Relaxed structures from a DFT study of B on Al's site at the intrinsic stacking fault on (111) in AlN (F-43m)

They can include metastable forms, forms that only their symmetry keeps from distorting, and reference structures, such as a clean host or a free molecule. Many lattices were held, and may come from another functional. Learned potentials proposed many of the starting structures, and made any amorphous part.

A periodic cell with the fault and a point defect at one site (131 Al, 1 B and 132 N atoms), relaxed in r2SCAN:
264
Lattice="9.2651 -5.3492 0 0 10.6984 0 0 0 27.6933" pbc="T T T"
Al 4.633 -2.674 0.021
Al 7.722 -2.675 0.021
Al -0.001 -0.001 0.023
Al 3.089 0 0.023
Al 6.178 0 0.023
Al 1.544 2.675 0.023
Al 4.633 2.675 0.023
Al 7.721 2.674 0.021
Al 0 5.349 0.021
Al 6.177 5.349 0.021
Al 3.089 5.35 0.023
Al 1.544 8.024 0.021
N 4.633 -2.674 1.917
N 7.722 -2.675 1.917
N 3.088 0 1.919
N 6.179 -0.001 1.92
N 1.544 2.675 1.919
N 4.633 2.675 1.919
N 7.72 2.674 1.917
N 0.001 5.349 1.917
N 6.176 5.349 1.917
N 9.263 5.348 1.921
N 3.088 5.352 1.92
N 1.544 8.025 1.917
Al 6.177 -3.566 2.543
Al 1.544 -0.892 2.548
Al 4.633 -0.892 2.548
Al 7.724 -0.893 2.549
Al 0 1.783 2.548
Al 3.089 1.783 2.549
Al 6.177 1.783 2.548
Al 1.544 4.458 2.548
Al 4.633 4.458 2.548
Al 7.718 4.456 2.549
Al 0 7.132 2.543
Al 3.088 7.136 2.549
N 6.177 -3.566 4.437
N 4.635 -0.891 4.444
N 7.73 -0.897 4.446
N -0.001 1.78 4.444
N 3.089 1.783 4.444
N 6.178 1.781 4.444
N 1.546 4.46 4.444
N 4.631 4.46 4.444
N 7.712 4.452 4.446
N 0 7.132 4.437
N 3.088 7.143 4.446
N 1.542 9.807 4.444
Al 3.088 -1.771 5.082
Al 6.182 -1.785 5.067
Al 1.544 0.891 5.073
Al 4.633 0.891 5.073
Al 7.725 0.888 5.067
Al 0.011 3.56 5.082
Al 3.088 3.567 5.073
Al 6.166 3.56 5.082
Al 9.26 3.564 5.067
Al 1.545 6.246 5.067
Al 4.632 6.246 5.067
Al 7.717 6.238 5.067
N 3.088 -1.751 6.988
N 6.188 -1.787 6.961
N 1.541 0.889 6.965
N 4.636 0.889 6.965
N 7.73 0.883 6.961
N 0.028 3.55 6.988
N 6.149 3.55 6.988
N 3.089 3.57 6.965
N 9.254 3.562 6.961
N 7.712 6.232 6.961
N 1.547 6.252 6.961
N 4.63 6.252 6.961
Al 4.634 -2.661 7.59
Al 7.732 -2.684 7.59
Al 3.088 0.044 7.627
Al 6.183 -0.004 7.585
Al 1.582 2.653 7.627
Al 4.595 2.652 7.627
Al 7.71 2.666 7.59
Al 0.013 5.343 7.59
Al 6.164 5.343 7.59
Al 9.259 5.345 7.585
Al 3.088 5.356 7.585
Al 1.543 8.038 7.59
N 7.754 -2.688 9.482
N 4.627 -2.64 9.482
N 6.184 -0.004 9.476
N 3.089 0.196 9.548
N 1.714 2.576 9.548
N 4.462 2.576 9.548
N 7.688 2.662 9.482
N 0.027 5.327 9.482
N 6.15 5.327 9.482
N 9.259 5.345 9.476
N 3.088 5.357 9.476
N 1.55 8.058 9.482
Al 6.177 -3.567 10.103
Al 7.73 -0.897 10.103
Al 1.561 -0.839 10.11
Al 4.616 -0.839 10.11
Al 0.054 1.77 10.11
B 3.089 1.782 10.105
Al 6.123 1.77 10.11
Al 1.582 4.416 10.11
Al 4.595 4.416 10.11
Al 7.712 4.452 10.103
Al 0 7.132 10.103
Al 3.088 7.143 10.103
N 3.089 1.783 11.782
N 6.177 -3.567 11.993
N 1.548 -0.891 11.994
N 4.629 -0.891 11.994
N 7.72 -0.891 11.994
N 0.002 1.785 11.994
N 6.175 1.785 11.994
N 1.543 4.454 11.994
N 4.634 4.454 11.994
N 7.723 4.458 11.994
N 0 7.132 11.993
N 3.089 7.13 11.994
Al 7.724 -4.457 12.618
Al 6.174 -1.781 12.618
Al 9.264 -1.783 12.618
Al 1.566 0.904 12.566
Al 4.611 0.904 12.566
Al 7.718 0.892 12.618
Al 3.088 3.54 12.566
Al 6.178 3.567 12.619
Al 1.545 6.237 12.618
Al 4.632 6.237 12.618
Al 0.003 8.917 12.618
Al 3.088 8.913 12.618
N 7.723 -4.458 14.501
N 6.175 -1.782 14.501
N 9.263 -1.783 14.5
N 1.559 0.899 14.464
N 4.618 0.899 14.464
N 7.719 0.891 14.501
N 3.089 3.548 14.464
N 6.179 3.566 14.5
N 1.545 6.238 14.501
N 4.632 6.238 14.501
N 0.002 8.916 14.501
N 3.089 8.913 14.5
Al 6.177 -3.567 15.118
Al 1.547 -0.885 15.105
Al 4.63 -0.885 15.105
Al 7.72 -0.892 15.118
Al 0.008 1.781 15.105
Al 3.089 1.782 15.115
Al 6.169 1.781 15.105
Al 1.549 4.451 15.105
Al 4.628 4.451 15.105
Al 7.722 4.457 15.118
Al 0 7.132 15.118
Al 3.088 7.131 15.118
N 6.177 -3.567 17.003
N 1.544 -0.887 16.994
N 4.633 -0.887 16.994
N 7.722 -0.893 17.003
N 0.004 1.78 16.994
N 3.088 1.782 16.998
N 6.173 1.78 16.994
N 1.548 4.455 16.994
N 4.629 4.455 16.994
N 7.72 4.457 17.003
N 0 7.132 17.003
N 3.088 7.133 17.003
Al 7.723 -4.458 17.617
Al 3.088 -1.781 17.615
Al 6.176 -1.782 17.617
Al 1.545 0.891 17.62
Al 4.632 0.891 17.62
Al 7.719 0.891 17.617
Al 0.002 3.564 17.615
Al 3.089 3.565 17.62
Al 6.174 3.564 17.615
Al 1.545 6.239 17.617
Al 4.632 6.239 17.617
Al 0.001 8.916 17.617
N 7.722 -4.457 19.513
N 3.088 -1.783 19.511
N 6.176 -1.783 19.513
N 1.545 0.891 19.514
N 4.632 0.891 19.514
N 7.72 0.892 19.513
N 0.001 3.565 19.511
N 3.088 3.565 19.514
N 6.176 3.565 19.511
N 1.544 6.239 19.513
N 4.633 6.239 19.513
N 0.001 8.916 19.513
Al 4.632 -2.675 20.14
Al 7.721 -2.674 20.141
Al 0 0 20.142
Al 3.089 -0.001 20.142
Al 6.177 0 20.142
Al 1.544 2.674 20.142
Al 4.633 2.674 20.142
Al 7.721 2.675 20.14
Al 0 5.349 20.14
Al 3.089 5.348 20.142
Al 6.178 5.349 20.14
Al 1.545 8.023 20.14
N 4.632 -2.675 22.037
N 7.721 -2.675 22.037
N 0 0 22.038
N 3.088 0 22.038
N 6.177 0 22.038
N 1.544 2.674 22.038
N 4.633 2.674 22.038
N 7.721 2.675 22.037
N 0 5.349 22.037
N 3.089 5.349 22.038
N 6.177 5.349 22.037
N 1.544 8.024 22.037
Al 6.177 -3.566 22.666
Al 1.544 -0.892 22.666
Al 4.633 -0.892 22.666
Al 7.721 -0.892 22.666
Al 0 1.783 22.666
Al 3.089 1.783 22.667
Al 6.177 1.783 22.666
Al 1.544 4.458 22.666
Al 4.633 4.458 22.666
Al 7.721 4.457 22.666
Al 0 7.132 22.666
Al 3.089 7.132 22.666
N 6.177 -3.566 24.562
N 1.544 -0.892 24.562
N 4.633 -0.892 24.562
N 7.721 -0.892 24.562
N 0 1.783 24.562
N 3.088 1.783 24.563
N 6.177 1.783 24.562
N 1.544 4.458 24.562
N 4.633 4.458 24.562
N 7.721 4.458 24.562
N 0 7.132 24.562
N 3.088 7.132 24.562
Al 7.721 -4.458 25.191
Al 3.088 -1.783 25.191
Al 6.177 -1.783 25.191
Al 1.544 0.891 25.192
Al 4.633 0.891 25.192
Al 7.721 0.891 25.191
Al 0 3.566 25.191
Al 3.089 3.566 25.192
Al 6.177 3.566 25.191
Al 1.544 6.241 25.191
Al 4.633 6.241 25.191
Al 0 8.915 25.191
N 7.721 -4.458 27.086
N 3.088 -1.783 27.086
N 6.177 -1.783 27.087
N 1.544 0.891 27.088
N 4.633 0.891 27.088
N 7.721 0.891 27.086
N 0.001 3.566 27.086
N 3.089 3.567 27.088
N 6.176 3.566 27.086
N 1.545 6.241 27.087
N 4.633 6.241 27.087
N 0 8.915 27.086

A periodic cell with the fault and a point defect at one site (131 Al, 1 B and 132 N atoms), relaxed in r2SCAN:
264
Lattice="9.2651 -5.3492 0 0 10.6984 0 0 0 27.6933" pbc="T T T"
Al 4.635 -2.661 0.027
Al 7.732 -2.684 0.027
Al 6.183 -0.004 0.022
Al 7.71 2.666 0.027
Al 0.013 5.343 0.027
Al 6.164 5.343 0.027
Al 9.259 5.345 0.022
Al 3.089 5.356 0.022
Al 1.543 8.038 0.027
Al 3.089 0.044 0.064
Al 1.583 2.652 0.064
Al 4.595 2.652 0.064
N 7.753 -2.687 1.919
N 4.627 -2.64 1.919
N 6.184 -0.004 1.913
N 7.688 2.662 1.919
N 0.027 5.327 1.919
N 6.15 5.327 1.919
N 9.259 5.345 1.913
N 3.089 5.357 1.913
N 1.55 8.058 1.919
N 3.089 0.197 1.984
N 1.715 2.576 1.984
N 4.462 2.576 1.984
Al 6.177 -3.566 2.539
Al 7.73 -0.897 2.541
Al 1.561 -0.839 2.546
Al 4.616 -0.839 2.546
Al 0.054 1.771 2.546
B 3.089 1.783 2.542
Al 6.123 1.771 2.546
Al 1.582 4.417 2.546
Al 4.595 4.417 2.546
Al 7.712 4.452 2.541
Al 0 7.132 2.539
Al 3.088 7.143 2.541
N 3.089 1.783 4.221
N 6.177 -3.566 4.429
N 1.548 -0.891 4.43
N 4.629 -0.891 4.43
N 7.719 -0.89 4.431
N 0.003 1.786 4.43
N 6.175 1.786 4.43
N 1.543 4.454 4.43
N 4.634 4.454 4.43
N 7.723 4.459 4.432
N 0 7.132 4.429
N 3.089 7.13 4.432
Al 1.565 0.904 5
Al 4.612 0.903 5
Al 3.089 3.542 5
Al 7.725 -4.455 5.054
Al 6.173 -1.782 5.054
Al 9.263 -1.782 5.056
Al 7.718 0.894 5.054
Al 6.179 3.567 5.057
Al 1.544 6.236 5.054
Al 4.633 6.236 5.054
Al 0.004 8.917 5.054
Al 3.089 8.913 5.056
N 7.724 -4.454 6.946
N 6.173 -1.782 6.947
N 9.262 -1.781 6.948
N 1.559 0.9 6.908
N 4.618 0.9 6.908
N 7.718 0.895 6.947
N 3.089 3.549 6.908
N 6.181 3.568 6.948
N 1.543 6.236 6.946
N 4.634 6.236 6.947
N 0.005 8.916 6.947
N 3.089 8.911 6.948
Al 7.718 -2.672 7.574
Al 0.011 0.006 7.558
Al 3.089 0.001 7.558
Al 6.166 0.006 7.558
Al 9.261 0.001 7.574
Al 1.545 2.674 7.558
Al 4.632 2.674 7.558
Al 7.724 2.677 7.574
Al 3.089 5.336 7.558
Al 6.181 5.35 7.574
Al 1.546 8.02 7.574
Al 4.632 8.02 7.574
N 7.719 -2.673 9.468
N 0.006 0.003 9.457
N 3.089 0.001 9.456
N 6.171 0.003 9.457
N 9.263 0.001 9.468
N 1.545 2.674 9.456
N 4.632 2.674 9.456
N 7.723 2.676 9.468
N 3.089 5.342 9.457
N 6.179 5.35 9.468
N 1.545 8.021 9.468
N 4.632 8.021 9.468
Al 6.177 -3.566 10.097
Al 1.547 -0.892 10.09
Al 4.631 -0.892 10.09
Al 7.716 -0.889 10.092
Al 0.001 1.785 10.09
Al 3.089 1.783 10.087
Al 6.176 1.785 10.09
Al 1.543 4.456 10.09
Al 4.634 4.456 10.09
Al 7.726 4.46 10.091
Al 0 7.132 10.097
Al 3.089 7.126 10.091
N 6.177 -3.566 11.992
N 1.545 -0.892 11.987
N 4.632 -0.892 11.986
N 7.719 -0.89 11.988
N 0.001 1.783 11.987
N 3.089 1.783 11.984
N 6.176 1.783 11.987
N 1.544 4.456 11.987
N 4.633 4.457 11.987
N 7.724 4.459 11.988
N 0 7.132 11.992
N 3.089 7.129 11.988
Al 7.722 -4.457 12.618
Al 6.176 -1.783 12.618
Al 9.264 -1.783 12.616
Al 1.545 0.892 12.616
Al 4.632 0.892 12.616
Al 7.72 0.892 12.618
Al 3.089 3.565 12.616
Al 6.178 3.567 12.616
Al 1.544 6.239 12.618
Al 4.633 6.239 12.618
Al 0.001 8.916 12.618
Al 3.089 8.914 12.616
N 7.722 -4.458 14.504
N 3.088 -1.784 14.503
N 6.176 -1.783 14.504
N 1.545 0.891 14.503
N 4.632 0.891 14.503
N 7.72 0.891 14.504
N 0 3.566 14.503
N 3.088 3.565 14.503
N 6.177 3.566 14.503
N 1.544 6.24 14.504
N 4.633 6.24 14.504
N 0.001 8.915 14.504
Al 6.177 -3.566 15.123
Al 1.545 -0.892 15.123
Al 4.632 -0.892 15.123
Al 7.721 -0.892 15.123
Al 0.001 1.783 15.123
Al 3.088 1.783 15.123
Al 6.176 1.783 15.123
Al 1.544 4.457 15.123
Al 4.633 4.457 15.123
Al 7.721 4.457 15.123
Al 0 7.132 15.123
Al 3.088 7.132 15.123
N 6.177 -3.566 17.009
N 1.544 -0.892 17.009
N 4.632 -0.892 17.009
N 7.721 -0.892 17.009
N 0 1.783 17.009
N 3.088 1.783 17.01
N 6.176 1.783 17.009
N 1.544 4.457 17.009
N 4.632 4.457 17.009
N 7.721 4.457 17.009
N 0 7.132 17.009
N 3.088 7.132 17.009
Al 7.721 -4.458 17.628
Al 3.088 -1.783 17.628
Al 6.177 -1.783 17.628
Al 1.544 0.891 17.629
Al 4.633 0.891 17.629
Al 7.721 0.891 17.628
Al 0 3.566 17.628
Al 3.088 3.566 17.629
Al 6.177 3.566 17.628
Al 1.544 6.24 17.628
Al 4.632 6.24 17.628
Al 0 8.915 17.628
N 7.721 -4.458 19.524
N 3.088 -1.783 19.524
N 6.177 -1.783 19.524
N 1.544 0.891 19.525
N 4.633 0.891 19.525
N 7.721 0.891 19.524
N 0 3.566 19.524
N 3.088 3.566 19.525
N 6.176 3.566 19.523
N 1.544 6.24 19.524
N 4.632 6.24 19.524
N 0 8.915 19.524
Al 4.632 -2.675 20.152
Al 7.721 -2.675 20.152
Al 3.088 -0.001 20.154
Al 6.177 -0.001 20.154
Al 1.544 2.674 20.154
Al 4.633 2.674 20.154
Al 7.721 2.674 20.152
Al 0 5.348 20.152
Al 3.088 5.35 20.154
Al 6.177 5.349 20.152
Al 1.544 8.024 20.152
Al -0.001 10.698 20.154
N 4.633 -2.674 22.048
N 7.722 -2.675 22.048
N 7.72 2.674 22.048
N 0.001 5.348 22.048
N 6.176 5.348 22.048
N 1.544 8.024 22.048
N 3.088 -0.001 22.05
N 6.179 -0.002 22.051
N 1.544 2.674 22.05
N 4.633 2.674 22.05
N 9.263 5.348 22.051
N 3.089 5.351 22.051
Al 6.177 -3.567 22.674
Al 1.544 -0.892 22.679
Al 4.633 -0.892 22.679
Al 7.724 -0.894 22.68
Al 0 1.782 22.679
Al 3.089 1.783 22.679
Al 6.177 1.782 22.679
Al 1.544 4.458 22.679
Al 4.633 4.458 22.679
Al 7.718 4.455 22.68
Al 0 7.132 22.674
Al 3.088 7.136 22.68
N 6.177 -3.567 24.568
N 9.264 -3.569 24.575
N 4.635 -0.892 24.575
N 7.73 -0.897 24.577
N 3.089 1.783 24.575
N 6.178 1.78 24.575
N 1.546 4.459 24.575
N 4.631 4.459 24.575
N 7.712 4.452 24.577
N 0 7.132 24.567
N 3.089 7.142 24.577
N 1.542 9.807 24.575
Al 3.089 -1.771 25.213
Al 6.181 -1.785 25.198
Al 1.544 0.891 25.203
Al 4.633 0.891 25.203
Al 7.725 0.888 25.198
Al 0.011 3.56 25.213
Al 3.089 3.566 25.203
Al 6.166 3.56 25.213
Al 9.261 3.564 25.198
Al 1.545 6.245 25.198
Al 4.632 6.245 25.198
Al 7.717 6.237 25.198
N 3.089 -1.751 27.119
N 6.188 -1.787 27.091
N 1.54 0.889 27.095
N 4.637 0.889 27.095
N 7.73 0.883 27.091
N 0.028 3.55 27.119
N 6.149 3.55 27.119
N 3.089 3.57 27.095
N 9.254 3.562 27.091
N 7.712 6.232 27.091
N 1.547 6.252 27.091
N 4.63 6.252 27.091

A periodic cell with the fault and a point defect at one site (131 Al, 1 B and 132 N atoms), relaxed in r2SCAN:
264
Lattice="9.2651 -5.3492 0 0 10.6984 0 0 0 27.6933" pbc="T T T"
Al 4.643 -2.68 0.019
Al 7.759 -2.715 0.024
B 0.001 0 0.022
Al 3.035 -0.012 0.024
Al 6.177 0 0.016
Al 1.507 2.634 0.024
Al 4.623 2.669 0.019
Al 7.738 2.728 0.025
Al 3.089 5.349 0.016
Al 6.231 5.337 0.025
Al 0 5.36 0.019
Al 1.528 8.077 0.025
N 0.001 0 1.701
N 4.631 -2.673 1.909
N 7.72 -2.678 1.908
N 3.086 0.003 1.908
N 6.177 0 1.906
N 1.546 2.671 1.908
N 4.635 2.676 1.909
N 7.725 2.675 1.908
N 0.001 5.347 1.909
N 3.089 5.349 1.906
N 6.18 5.353 1.908
N 1.541 8.025 1.908
Al 6.175 -3.565 2.535
Al 1.524 -0.879 2.48
Al 4.63 -0.889 2.532
Al 7.721 -0.896 2.531
Al 0.001 1.759 2.48
Al 3.091 1.784 2.535
Al 6.181 1.785 2.532
Al 1.545 4.453 2.531
Al 4.636 4.46 2.532
Al 7.742 4.47 2.48
Al 0.001 7.13 2.535
Al 3.085 7.134 2.531
N 6.174 -3.564 4.427
N 1.53 -0.883 4.388
N 4.63 -0.888 4.425
N 7.72 -0.896 4.425
N 0.001 1.766 4.388
N 3.092 1.785 4.427
N 6.182 1.784 4.425
N 1.546 4.454 4.425
N 4.636 4.461 4.425
N 7.736 4.466 4.388
N 0 7.128 4.427
N 3.085 7.133 4.425
Al 7.722 -4.458 5.038
Al 3.078 -1.777 5.037
Al 1.544 0.891 5.038
Al 0.001 3.554 5.037
Al 6.188 3.572 5.037
Al 0.001 8.916 5.038
Al 6.173 -1.782 5.054
Al 4.636 0.894 5.054
Al 7.722 0.888 5.054
Al 3.093 3.567 5.054
Al 1.544 6.237 5.054
Al 4.63 6.244 5.054
N 7.722 -4.458 6.936
N 3.083 -1.78 6.936
N 6.175 -1.782 6.948
N 1.544 0.891 6.936
N 4.635 0.893 6.948
N 7.722 0.889 6.947
N 0.001 3.559 6.936
N 3.091 3.567 6.947
N 6.183 3.57 6.936
N 1.544 6.238 6.948
N 4.631 6.243 6.948
N 0.001 8.916 6.935
Al 4.628 -2.672 7.57
Al 7.72 -2.676 7.569
Al 0.001 0 7.566
Al 3.088 0.002 7.569
Al 6.177 0 7.576
Al 1.546 2.673 7.569
Al 4.638 2.678 7.57
Al 7.724 2.674 7.569
Al 0.001 5.343 7.57
Al 3.089 5.349 7.575
Al 6.178 5.351 7.569
Al 1.543 8.024 7.569
N 4.631 -2.673 9.467
N 7.721 -2.675 9.466
N 0.001 0 9.463
N 3.088 0.001 9.465
N 6.177 0 9.47
N 1.545 2.674 9.465
N 4.636 2.676 9.467
N 7.722 2.675 9.465
N 0.001 5.346 9.467
N 3.089 5.349 9.47
N 6.178 5.35 9.466
N 1.544 8.024 9.465
Al 6.176 -3.565 10.095
Al 1.544 -0.891 10.094
Al 4.632 -0.891 10.097
Al 7.721 -0.893 10.097
Al 0.001 1.783 10.094
Al 3.09 1.784 10.094
Al 6.179 1.784 10.097
Al 1.545 4.457 10.097
Al 4.634 4.459 10.097
Al 7.722 4.458 10.094
Al 0.001 7.131 10.094
Al 3.088 7.133 10.097
N 6.177 -3.566 11.991
N 1.545 -0.891 11.991
N 4.633 -0.891 11.992
N 7.722 -0.892 11.992
N 0.001 1.783 11.991
N 3.089 1.783 11.991
N 6.178 1.783 11.992
N 1.545 4.457 11.992
N 4.634 4.458 11.993
N 7.722 4.458 11.991
N 0.001 7.132 11.991
N 3.088 7.133 11.992
Al 7.722 -4.458 12.62
Al 3.088 -1.783 12.621
Al 6.177 -1.783 12.621
Al 1.545 0.892 12.62
Al 4.634 0.892 12.621
Al 7.722 0.891 12.621
Al 0.001 3.565 12.621
Al 3.09 3.566 12.621
Al 6.178 3.567 12.621
Al 1.545 6.24 12.621
Al 4.633 6.241 12.621
Al 0.001 8.915 12.62
N 7.722 -4.458 14.507
N 3.089 -1.783 14.507
N 6.177 -1.783 14.507
N 1.545 0.892 14.507
N 4.633 0.892 14.507
N 7.722 0.892 14.507
N 0.001 3.566 14.507
N 3.089 3.566 14.507
N 6.178 3.566 14.507
N 1.545 6.241 14.507
N 4.633 6.241 14.507
N 0.001 8.916 14.507
Al 6.177 -3.566 15.126
Al 1.545 -0.891 15.127
Al 4.633 -0.891 15.126
Al 7.722 -0.892 15.126
Al 0.001 1.783 15.127
Al 3.089 1.783 15.126
Al 6.177 1.783 15.126
Al 1.545 4.458 15.126
Al 4.633 4.458 15.126
Al 7.722 4.458 15.127
Al 0.001 7.133 15.126
Al 3.089 7.133 15.126
N 6.177 -3.566 17.012
N 1.545 -0.892 17.013
N 4.633 -0.892 17.012
N 7.721 -0.891 17.012
N 0 1.783 17.013
N 3.088 1.783 17.012
N 6.177 1.783 17.012
N 1.544 4.458 17.012
N 4.633 4.457 17.012
N 7.721 4.458 17.014
N 0 7.133 17.012
N 3.089 7.132 17.012
Al 7.721 -4.458 17.632
Al 3.089 -1.783 17.632
Al 6.177 -1.783 17.631
Al 1.545 0.892 17.632
Al 4.633 0.891 17.631
Al 7.721 0.892 17.631
Al 0 3.567 17.633
Al 3.088 3.566 17.631
Al 6.176 3.566 17.633
Al 1.544 6.241 17.631
Al 4.633 6.241 17.631
Al 0 8.915 17.632
N 7.721 -4.457 19.529
N 3.091 -1.784 19.53
N 6.178 -1.783 19.526
N 1.545 0.892 19.529
N 4.632 0.891 19.526
N 7.721 0.893 19.526
N 0.001 3.569 19.53
N 3.088 3.566 19.526
N 6.175 3.565 19.53
N 1.545 6.242 19.526
N 4.634 6.24 19.526
N 0 8.915 19.529
Al 4.636 -2.676 20.158
Al 7.722 -2.674 20.158
Al 0 0 20.158
Al 3.089 0 20.158
Al 6.177 0 20.153
Al 1.544 2.675 20.158
Al 4.629 2.673 20.158
Al 7.721 2.675 20.158
Al 3.089 5.349 20.153
Al 6.177 5.349 20.158
Al 0 5.353 20.158
Al 1.545 8.024 20.158
N 6.177 0 22.047
N 3.089 5.349 22.047
N 4.642 -2.68 22.056
N 7.723 -2.672 22.054
N 0 0 22.054
N 3.09 -0.002 22.054
N 1.543 2.677 22.054
N 4.624 2.669 22.056
N 7.719 2.675 22.054
N 6.176 5.347 22.054
N 0 5.36 22.056
N 1.547 8.024 22.054
Al 6.188 -3.572 22.692
Al 1.545 -0.892 22.683
Al 4.637 -0.895 22.678
Al 7.722 -0.886 22.678
Al 0 1.784 22.683
Al 3.078 1.777 22.692
Al 6.172 1.781 22.678
Al 1.544 4.463 22.678
Al 4.629 4.455 22.678
Al 7.721 4.458 22.683
Al 0 7.145 22.692
Al 3.094 7.131 22.678
N 6.205 -3.582 24.598
N 1.549 -0.894 24.575
N 4.642 -0.899 24.571
N 7.724 -0.88 24.571
N 0 1.788 24.576
N 3.061 1.767 24.598
N 6.166 1.78 24.571
N 4.624 4.45 24.571
N 1.542 4.47 24.571
N 7.717 4.456 24.575
N 3.1 7.129 24.571
N 0 7.165 24.598
Al 7.76 -4.48 25.238
Al 3.095 -1.787 25.195
Al 6.19 -1.789 25.199
Al 1.507 0.87 25.238
Al 4.622 0.883 25.199
Al 7.72 0.906 25.199
Al 0 3.574 25.196
Al 3.076 3.561 25.199
Al 6.171 3.563 25.196
Al 4.644 6.232 25.199
Al 1.546 6.255 25.199
Al 0 8.96 25.238
N 3.096 -1.787 27.085
N 6.205 -1.805 27.091
N 4.6 0.879 27.091
N 7.727 0.926 27.091
N 3.062 3.544 27.091
N 0.001 3.574 27.085
N 6.17 3.562 27.085
N 4.666 6.228 27.091
N 1.539 6.275 27.091
N 7.892 -4.556 27.157
N 1.374 0.793 27.157
N 0.001 9.113 27.157
